Relaxed surfaces of MgPtIn (P-62m)

Miller indices refer to the conventional cell with roughly a = 7.5 Å, c = 3.4 Å. A slab's termination, or an adsorbate's site, needn't be the most stable one. Unless it was free, the lattice is the bulk crystal's, which may come from another functional.

A (11-21) slab (9 In, 9 Mg and 9 Pt atoms), relaxed in RPBE with the first 9 atoms held:
27
Lattice="8.4148 0 0 -1.871 8.2042 0 0 0 20.8914" pbc="T T F"
Pt 1.558 1.953 9.791
In 6.373 7.99 9.932
In 4.236 2.388 10.375
In 1.387 4.661 10.375
Mg 4.459 5.59 10.357
Mg 7.285 2.718 10.818
Mg 1.03 7.707 10.818
Pt 5.765 0.195 11.101
Pt -1.092 5.664 11.101
In 4.689 5.879 7.113
Pt 6.348 7.958 7.226
In 2.498 0.275 7.579
In -0.287 2.496 7.579
Mg 2.913 3.652 7.972
Mg 5.67 0.552 8.298
Mg -0.722 5.651 8.298
Pt 5.743 3.647 8.496
Pt 2.279 6.41 8.496
Pt 3.161 3.963 12.462
In 1.471 1.844 12.832
Mg 6.115 7.666 12.932
In 5.738 4.45 13.196
In 3.063 6.584 13.196
Mg 4.54 1.443 13.286
Mg 0.398 4.747 13.286
Pt 7.256 2.216 13.381
Pt 0.547 7.567 13.381

A (11-21) slab (9 In, 9 Mg and 9 Pt atoms), relaxed in RPBE with the first 14 atoms held:
27
Lattice="8.4148 0 0 -1.871 8.2042 0 0 0 20.8914" pbc="T T F"
In 4.689 5.879 5.863
Pt 6.348 7.958 5.976
In 2.498 0.275 6.329
In -0.287 2.496 6.329
Mg 2.913 3.652 6.722
Mg 5.67 0.552 7.048
Mg -0.722 5.651 7.048
Pt 5.743 3.647 7.246
Pt 2.279 6.41 7.246
Pt 1.558 1.953 8.541
In 6.373 7.99 8.682
In 4.236 2.388 9.125
In 1.387 4.661 9.125
Mg 4.459 5.59 9.107
Mg 7.309 2.831 9.391
Mg 1.135 7.756 9.391
Pt 5.79 0.148 9.924
Pt -1.143 5.678 9.924
Pt 3.057 3.833 11.242
In 1.351 1.694 11.545
Mg 5.999 7.522 11.695
Pt 7.093 2.027 11.888
In 5.652 4.315 11.909
In 2.951 6.47 11.909
Pt 0.399 7.366 11.888
Mg 4.35 1.315 12.014
Mg 0.315 4.534 12.014

A (11-21) slab (9 In, 9 Mg and 9 Pt atoms), relaxed in RPBE with the first 13 atoms held:
27
Lattice="8.4148 0 0 -1.871 8.2042 0 0 0 20.8914" pbc="T T F"
Pt 7.256 2.216 6.26
Pt 0.547 7.567 6.26
Mg 4.54 1.443 6.355
In 5.738 4.45 6.446
Mg 0.398 4.747 6.355
In 3.063 6.584 6.446
Mg 6.115 7.666 6.71
In 1.471 1.844 6.81
Pt 3.161 3.963 7.179
Pt 5.765 0.195 8.541
Pt -1.092 5.664 8.541
Mg 7.285 2.718 8.824
Mg 1.03 7.707 8.824
In 4.18 2.358 9.242
In 1.369 4.6 9.242
Mg 4.462 5.594 9.252
In 6.387 8.008 9.685
Pt 1.545 1.937 9.987
Pt 5.712 3.648 11.107
Pt 2.286 6.38 11.107
Mg 5.663 0.536 11.319
Mg -0.736 5.64 11.319
Mg 2.92 3.661 11.672
In 2.516 0.21 12.102
In -0.354 2.5 12.102
Pt 6.348 7.958 12.393
In 4.694 5.884 12.514

A (11-21) slab with H added as an adsorbate (1 H, 9 In, 9 Mg and 9 Pt atoms), relaxed in RPBE with the first 14 atoms held:
28
Lattice="8.4148 0 0 -1.871 8.2042 0 0 0 20.8914" pbc="T T F"
In 4.689 5.879 5.863
Pt 6.348 7.958 5.976
In 2.498 0.275 6.329
In -0.287 2.496 6.329
Mg 2.913 3.652 6.722
Mg 5.67 0.552 7.048
Mg -0.722 5.651 7.048
Pt 5.743 3.647 7.246
Pt 2.279 6.41 7.246
Pt 1.558 1.953 8.541
In 6.373 7.99 8.682
In 4.236 2.388 9.125
In 1.387 4.661 9.125
Mg 4.459 5.59 9.107
Mg 7.297 2.822 9.373
Mg 1.111 7.751 9.379
Pt 5.733 0.103 9.909
Pt -1.113 5.699 9.937
Pt 3.003 3.723 11.263
In 1.291 1.603 11.509
Mg 5.884 7.49 11.699
In 2.907 6.381 11.812
Pt 7.04 2.016 11.864
In 5.595 4.305 11.933
Pt 0.27 7.207 11.935
Mg 4.329 1.293 11.99
Mg 0.273 4.399 12.032
H 0.851 7.891 13.276

A (11-21) slab with H added as an adsorbate (1 H, 9 In, 9 Mg and 9 Pt atoms), relaxed in RPBE with the first 13 atoms held:
28
Lattice="8.4148 0 0 -1.871 8.2042 0 0 0 20.8914" pbc="T T F"
Pt 7.256 2.216 6.26
Pt 0.547 7.567 6.26
Mg 4.54 1.443 6.355
In 5.738 4.45 6.446
Mg 0.398 4.747 6.355
In 3.063 6.584 6.446
Mg 6.115 7.666 6.71
In 1.471 1.844 6.81
Pt 3.161 3.963 7.179
Pt 5.765 0.195 8.541
Pt -1.092 5.664 8.541
Mg 7.285 2.718 8.824
Mg 1.03 7.707 8.824
In 4.175 2.369 9.241
In 1.382 4.597 9.241
Mg 4.471 5.606 9.182
In 6.383 8.003 9.706
Pt 1.55 1.943 10.061
Pt 5.756 3.699 11.069
Pt 2.327 6.435 11.069
Mg 5.717 0.627 11.311
Mg -0.659 5.713 11.311
Mg 2.979 3.735 11.656
In 2.617 0.269 12.128
In -0.319 2.612 12.128
In 4.792 6.008 12.381
Pt 6.456 8.094 12.502
H 0.086 0.108 14.091

A (11-21) slab with H added as an adsorbate (1 H, 9 In, 9 Mg and 9 Pt atoms), relaxed in RPBE with the first 14 atoms held:
28
Lattice="8.4148 0 0 -1.871 8.2042 0 0 0 20.8914" pbc="T T F"
In 4.689 5.879 5.863
Pt 6.348 7.958 5.976
In 2.498 0.275 6.329
In -0.287 2.496 6.329
Mg 2.913 3.652 6.722
Mg 5.67 0.552 7.048
Mg -0.722 5.651 7.048
Pt 5.743 3.647 7.246
Pt 2.279 6.41 7.246
Pt 1.558 1.953 8.541
In 6.373 7.99 8.682
In 4.236 2.388 9.125
In 1.387 4.661 9.125
Mg 4.459 5.59 9.107
Mg 1.11 7.776 9.375
Mg 7.31 2.766 9.514
Pt 5.764 0.137 9.835
Pt -1.128 5.71 9.949
Pt 3.099 3.872 11.199
In 1.362 1.764 11.574
Mg 5.944 7.673 11.69
In 5.666 4.412 11.907
In 2.921 6.502 11.86
Pt 0.363 7.394 11.859
Mg 4.418 1.349 12.032
Mg 0.351 4.568 12.039
Pt 7.138 2.134 12.215
H 5.979 1.719 13.353

A (11-21) slab with CH3 added as an adsorbate (1 C, 3 H, 9 In, 9 Mg and 9 Pt atoms), relaxed in RPBE with the first 14 atoms held:
31
Lattice="8.4148 0 0 -1.871 8.2042 0 0 0 20.8914" pbc="T T F"
In 4.689 5.879 5.863
Pt 6.348 7.958 5.976
In 2.498 0.275 6.329
In -0.287 2.496 6.329
Mg 2.913 3.652 6.722
Mg 5.67 0.552 7.048
Mg -0.722 5.651 7.048
Pt 5.743 3.647 7.246
Pt 2.279 6.41 7.246
Pt 1.558 1.953 8.541
In 6.373 7.99 8.682
In 4.236 2.388 9.125
In 1.387 4.661 9.125
Mg 4.459 5.59 9.107
Mg 7.301 2.763 9.434
Mg 1.129 7.746 9.373
Pt 5.817 0.207 9.931
Pt -1.172 5.6 9.894
Pt 2.991 3.799 11.259
In 1.238 1.688 11.477
Mg 6.018 7.404 11.67
In 5.62 4.219 11.805
In 2.97 6.46 11.913
Pt 0.414 7.4 11.876
Mg 4.211 1.28 12.019
Mg 0.363 4.638 11.976
Pt 6.928 1.789 12.135
C 7.322 2.206 14.178
H -0.691 3.206 14.398
H 8.039 1.464 14.553
H 6.379 2.102 14.734

A (11-21) slab with CH3 added as an adsorbate (1 C, 3 H, 9 In, 9 Mg and 9 Pt atoms), relaxed in RPBE with the first 13 atoms held:
31
Lattice="8.4148 0 0 -1.871 8.2042 0 0 0 20.8914" pbc="T T F"
Pt 7.256 2.216 6.26
Pt 0.547 7.567 6.26
Mg 4.54 1.443 6.355
In 5.738 4.45 6.446
Mg 0.398 4.747 6.355
In 3.063 6.584 6.446
Mg 6.115 7.666 6.71
In 1.471 1.844 6.81
Pt 3.161 3.963 7.179
Pt 5.765 0.195 8.541
Pt -1.092 5.664 8.541
Mg 7.285 2.718 8.824
Mg 1.03 7.707 8.824
In 4.191 2.369 9.227
In 1.378 4.613 9.227
Mg 4.47 5.604 9.176
In 6.369 7.985 9.781
Pt 1.546 1.938 9.964
Pt 5.758 3.669 11.074
Pt 2.297 6.429 11.073
Mg 5.69 0.617 11.315
Mg -0.664 5.684 11.314
Mg 2.954 3.704 11.635
In 2.567 0.283 12.061
In -0.295 2.565 12.061
In 4.765 5.974 12.34
Pt 6.429 8.058 12.645
C 0.02 0.018 14.759
H 0.676 0.835 15.084
H 7.427 0.192 15.162
H -1.462 7.276 15.16
